Relaxed point defects in SrBi2Ta2O9 (I4/mmm)

Each is one defect in a periodic cell, named by the atoms that it adds and removes. Nearby atoms may have rearranged, and its site needn't be the most stable one. Unless it was free, the lattice is the bulk crystal's, which may come from another functional.

One interstitial Cu atom (Bi18CuO81Sr9Ta18, charge -1), loosely relaxed in r2SCAN:
127
Lattice="11.7142 0 0 0 11.7142 0 5.8571 5.8571 12.3371" pbc="T T T"
O 9.718 3.91 1.631
O 3.892 5.882 1.612
O 11.721 9.742 1.601
O 5.884 11.719 1.617
O 2.01 3.911 1.847
O 3.902 1.896 1.868
O 7.809 1.948 1.912
O 11.713 2.03 1.851
O 7.775 5.873 1.931
O 1.951 7.816 1.89
O 5.841 7.832 1.93
O 9.754 7.799 1.945
O 7.831 9.777 1.934
O 1.886 11.722 1.888
O 5.828 3.894 2.012
O 11.713 5.833 2.031
O 3.892 9.795 2.013
O 9.8 11.733 1.996
Ta 5.85 1.928 2.1
Ta 1.951 1.96 2.124
Ta 9.77 1.983 2.097
Ta 5.785 5.849 2.121
Ta 9.759 5.801 2.144
Ta 1.969 5.853 2.093
Ta 1.926 9.773 2.096
Ta 5.844 9.827 2.132
Ta 9.831 9.78 2.118
Cu 7.805 7.856 3.049
O 9.842 2.258 3.945
O 2.272 5.801 3.939
O 5.401 5.857 3.944
O 10.235 9.791 3.938
O 13.336 9.816 3.94
O 5.838 10.224 3.949
O 5.784 13.349 3.944
O 1.934 1.997 3.979
O 9.738 5.411 3.961
Bi 11.644 3.787 4.923
Bi 3.816 3.978 4.919
Bi 3.892 7.58 4.95
Bi 11.79 11.592 4.91
Bi 4.006 11.783 4.915
Bi 8.032 3.877 4.962
Bi 11.744 8.004 4.965
Bi 7.609 11.721 4.954
Bi 7.814 7.774 5.499
O 5.8 3.83 6.069
O 11.776 5.8 6.067
O 3.86 9.805 6.071
O 9.806 11.749 6.07
O 9.851 3.853 6.23
O 13.665 3.862 6.21
O 3.87 5.768 6.224
O 5.633 7.807 6.244
O 13.673 7.8 6.202
O 11.751 9.828 6.229
O 7.817 9.971 6.23
O 5.788 11.742 6.221
O 13.671 11.731 6.191
O 7.812 13.65 6.204
O 3.874 13.656 6.197
O 11.745 13.652 6.207
O 7.804 5.595 6.264
O 10.002 7.805 6.257
Bi 13.671 13.636 7.319
Bi 5.885 5.549 7.449
Bi 13.511 5.833 7.419
Bi 10.052 5.863 7.443
Bi 5.614 9.696 7.439
Bi 13.844 9.777 7.417
Bi 9.717 9.99 7.435
Bi 9.787 13.475 7.425
Bi 5.848 13.804 7.414
O 7.784 7.956 8.347
O 11.765 4.314 8.364
O 11.775 7.332 8.405
O 15.574 8.277 8.404
O 15.541 11.342 8.359
O 8.261 11.755 8.406
O 11.326 11.776 8.361
O 7.324 15.542 8.404
O 4.302 15.571 8.364
O 15.663 5.882 10.228
Ta 7.807 7.822 10.169
Ta 11.716 7.773 10.244
Ta 15.62 7.847 10.25
O 11.673 9.743 10.22
O 5.872 11.679 10.219
Ta 11.669 11.715 10.219
Ta 15.613 11.675 10.217
Ta 7.774 15.621 10.245
Ta 15.663 15.618 10.223
O 9.739 15.67 10.21
Ta 11.716 15.662 10.225
Ta 7.841 11.715 10.25
O 13.635 11.724 10.324
O 15.618 13.647 10.315
O 11.708 13.696 10.31
O 13.69 15.626 10.307
O 7.719 5.862 10.356
O 9.765 7.735 10.402
O 13.666 7.813 10.445
O 5.849 7.899 10.427
O 7.885 9.778 10.466
O 7.812 13.671 10.459
O 11.733 5.851 10.719
O 15.591 9.778 10.708
O 9.767 11.739 10.714
O 5.848 15.604 10.721
Sr 13.663 13.664 12.229
Sr 5.877 5.918 12.32
Sr 9.715 5.881 12.325
O 15.614 7.643 12.314
O 7.813 7.792 12.318
O 11.709 7.994 12.314
Sr 9.75 9.714 12.326
Sr 5.896 9.759 12.328
Sr 13.617 9.781 12.332
O 7.607 11.728 12.321
O 11.838 11.68 12.304
O 15.65 11.854 12.31
Sr 17.549 13.615 12.329
Sr 9.772 13.718 12.331
O 11.674 15.486 12.302
O 8.001 15.656 12.307
O 15.477 15.655 12.304
Sr 13.714 17.563 12.333

Zr in place of one Ta atom (Bi18O81Sr9Ta17Zr, charge -1), loosely relaxed in r2SCAN:
126
Lattice="11.7142 0 0 0 11.7142 0 5.8571 5.8571 12.3371" pbc="T T T"
O 1.937 1.695 0.003
O 5.851 2.075 0.024
O 9.759 2.105 0.003
O 9.977 5.816 0.037
O 1.894 5.937 0.025
O 6.044 9.642 0.025
O 9.645 9.598 0.001
Sr 3.858 11.691 0.008
Sr 7.79 11.652 0.001
O 5.674 5.743 0.077
O 1.942 3.87 1.605
O 7.812 5.84 1.606
O 3.884 9.689 1.708
O 5.779 11.673 1.732
O 9.813 11.681 1.65
O 7.805 1.814 1.892
O 11.708 1.946 1.922
O 3.899 1.967 1.908
O 1.942 7.741 1.937
O 11.733 9.707 1.865
O 5.857 7.786 1.962
O 9.753 7.806 2.011
Ta 5.853 1.904 2.12
Ta 9.749 1.902 2.093
Ta 1.949 1.96 2.105
O 5.942 3.857 2.126
O 9.682 3.86 2.088
Ta 1.94 5.793 2.097
O 3.916 5.788 2.094
Ta 5.883 5.829 2.092
Ta 9.716 5.844 2.109
O 11.683 5.783 2.128
Ta 1.966 9.727 2.122
Ta 5.834 9.753 2.091
O 7.801 9.802 2.14
Ta 9.77 9.775 2.125
O 1.967 11.699 2.143
O 1.961 2.377 3.946
O 1.953 5.409 3.961
O 6.325 5.911 3.965
O 9.297 5.898 3.964
O 2.093 9.552 3.987
O 5.501 9.861 3.954
O 9.971 10.038 3.972
O 5.857 13.315 3.975
O 9.74 13.263 3.953
Bi 3.701 3.945 4.888
Bi 11.921 3.951 4.875
Bi 7.787 4.221 4.863
Bi 7.782 7.651 4.899
Bi 3.884 8.11 4.918
Bi 4.105 11.755 4.924
Bi 11.473 11.761 4.931
Bi 7.854 11.885 4.932
Bi 11.75 7.996 4.994
O 13.706 11.783 6.03
O 5.872 3.985 6.126
O 9.757 3.994 6.082
O 3.878 5.894 6.073
O 11.734 5.906 6.065
O 13.667 7.835 6.142
O 9.784 7.866 6.135
O 7.797 9.8 6.097
O 11.7 13.732 6.148
O 13.661 3.95 6.219
O 7.811 5.929 6.246
O 5.843 7.861 6.157
O 3.917 9.844 6.219
O 11.723 9.826 6.189
O 9.723 11.747 6.247
O 3.942 13.718 6.159
O 7.806 13.698 6.171
O 5.88 11.761 6.251
Bi 5.871 13.853 7.302
Bi 5.632 5.903 7.382
Bi 9.951 5.896 7.37
Bi 13.719 6.018 7.374
Bi 6.043 9.798 7.421
Bi 9.553 9.788 7.41
Bi 13.639 10.091 7.428
Bi 13.617 13.491 7.39
Bi 9.723 13.981 7.383
O 12.216 11.777 8.234
O 7.995 15.423 8.346
O 11.349 4.033 8.376
O 4.108 4.175 8.353
O 11.693 7.435 8.358
O 15.597 7.418 8.374
O 7.825 8.219 8.382
O 7.794 11.281 8.378
O 15.21 11.742 8.358
O 7.801 5.841 10.196
Ta 11.708 7.739 10.205
Ta 7.802 7.812 10.225
Ta 15.603 7.755 10.23
Ta 7.791 11.643 10.233
Zr 11.753 11.689 10.175
Ta 15.565 11.702 10.207
Ta 7.824 15.584 10.209
Ta 11.687 15.619 10.228
Ta 15.626 15.634 10.198
O 13.657 15.7 10.205
O 11.824 9.651 10.264
O 15.536 9.712 10.268
O 5.811 11.639 10.303
O 15.61 13.666 10.335
O 13.664 7.625 10.45
O 5.846 7.796 10.417
O 9.751 7.806 10.444
O 9.714 11.638 10.362
O 7.776 13.601 10.404
O 11.723 13.708 10.433
O 5.874 15.569 10.461
O 9.738 15.568 10.638
O 11.631 5.814 10.675
O 15.684 5.823 10.686
O 7.775 9.719 10.728
O 13.723 11.702 10.781
Sr 9.794 9.724 12.313
Sr 13.635 9.691 12.32
Sr 17.523 9.744 12.329
Sr 9.761 13.599 12.316
Sr 5.85 13.657 12.325
Sr 13.67 13.675 12.33
O 7.738 15.679 12.336
Sr 5.898 17.526 12.332

Zr in place of one Ta atom (Bi18O81Sr9Ta17Zr, charge +1), loosely relaxed in r2SCAN:
126
Lattice="11.7142 0 0 0 11.7142 0 5.8571 5.8571 12.3371" pbc="T T T"
Sr 3.904 3.833 0.029
O 6.08 5.853 0.044
Sr 3.903 7.876 0.027
Sr 7.786 11.71 0.015
O 5.783 1.761 0.09
Sr 7.821 3.816 0.08
Sr 7.824 7.901 0.081
O 5.793 9.953 0.092
O 11.73 5.856 1.461
O 1.966 11.713 1.62
O 7.8 1.983 1.829
O 5.837 3.93 1.796
O 5.836 7.783 1.782
O 9.697 11.714 1.836
O 9.804 3.897 1.914
O 9.807 7.817 1.911
O 7.8 9.726 1.851
O 11.702 1.89 2.004
O 3.898 1.962 1.966
O 1.908 3.884 1.993
O 3.878 5.856 1.971
O 1.906 7.827 1.993
O 3.896 9.752 1.956
O 11.703 9.824 1.992
Ta 1.946 1.905 2.125
Ta 9.751 1.931 2.147
Ta 1.913 5.855 2.065
Ta 9.805 5.858 2.058
Ta 1.945 9.805 2.123
Ta 5.854 9.758 2.147
Ta 5.856 1.954 2.15
Ta 5.863 5.859 2.166
O 7.853 5.859 2.213
Ta 9.753 9.783 2.154
O 5.887 11.712 2.313
O 10.299 5.858 3.879
O 13.221 5.856 3.896
O 5.951 2.351 4.006
O 5.736 5.876 4.034
O 5.923 9.345 4.004
O 9.579 9.874 4.006
O 1.977 10.156 3.968
O 1.979 13.268 3.97
O 9.55 13.558 4.001
Bi 7.764 3.772 4.911
Bi 11.742 4.119 4.87
Bi 11.739 7.611 4.877
Bi 4.157 7.802 4.95
Bi 7.76 7.934 4.915
Bi 3.699 11.714 4.931
Bi 8.04 11.725 4.918
Bi 4.146 3.919 4.961
Bi 11.907 11.714 4.992
O 9.792 3.947 6.104
O 13.701 3.948 6.066
O 7.851 5.859 6.073
O 9.791 7.77 6.108
O 13.697 7.768 6.068
O 5.898 11.717 6.055
O 5.941 3.946 6.217
O 3.965 5.856 6.178
O 11.76 5.859 6.196
O 5.94 7.769 6.221
O 3.943 9.732 6.159
O 7.846 9.763 6.178
O 11.746 9.814 6.224
O 9.783 11.717 6.245
O 11.746 13.612 6.222
O 3.942 13.698 6.157
O 7.85 13.667 6.184
O 13.71 11.715 6.299
Bi 9.839 9.671 7.322
Bi 9.852 13.772 7.33
Bi 6.108 5.857 7.439
Bi 9.627 5.858 7.39
Bi 13.839 5.865 7.377
Bi 13.718 9.501 7.393
Bi 5.884 9.991 7.41
Bi 5.885 13.441 7.411
Bi 13.719 13.928 7.389
O 7.36 11.713 8.348
O 7.912 4.307 8.358
O 7.906 7.405 8.357
O 15.27 7.792 8.36
O 11.892 8.011 8.368
O 4.492 11.715 8.396
O 11.867 15.405 8.364
O 15.277 15.627 8.359
O 10.418 11.716 8.865
O 13.733 11.713 9.694
Ta 7.815 7.773 10.211
Ta 11.736 7.813 10.214
Ta 15.584 7.799 10.218
O 7.751 9.747 10.244
Ta 7.637 11.713 10.223
O 9.735 11.712 10.204
Ta 15.603 11.714 10.201
O 7.751 13.679 10.243
Ta 11.733 15.611 10.212
Ta 15.585 15.626 10.216
Ta 7.815 15.653 10.213
O 11.703 5.855 10.307
O 5.837 7.761 10.277
O 5.838 15.664 10.278
O 15.58 5.855 10.442
O 9.767 7.825 10.419
O 15.622 9.766 10.406
Zr 11.884 11.713 10.395
O 15.622 13.659 10.411
O 9.767 15.598 10.43
O 13.653 7.799 10.63
O 11.727 9.708 10.644
O 11.728 13.717 10.65
O 13.651 15.624 10.617
O 7.803 5.856 10.683
O 5.827 11.712 10.789
O 8.111 11.713 12.222
Sr 9.789 5.856 12.32
Sr 17.52 5.854 12.323
O 15.714 7.83 12.333
O 7.77 7.965 12.316
Sr 17.55 9.646 12.325
O 15.263 11.712 12.274
Sr 17.546 13.782 12.325
O 7.768 15.459 12.315
O 15.703 15.598 12.33
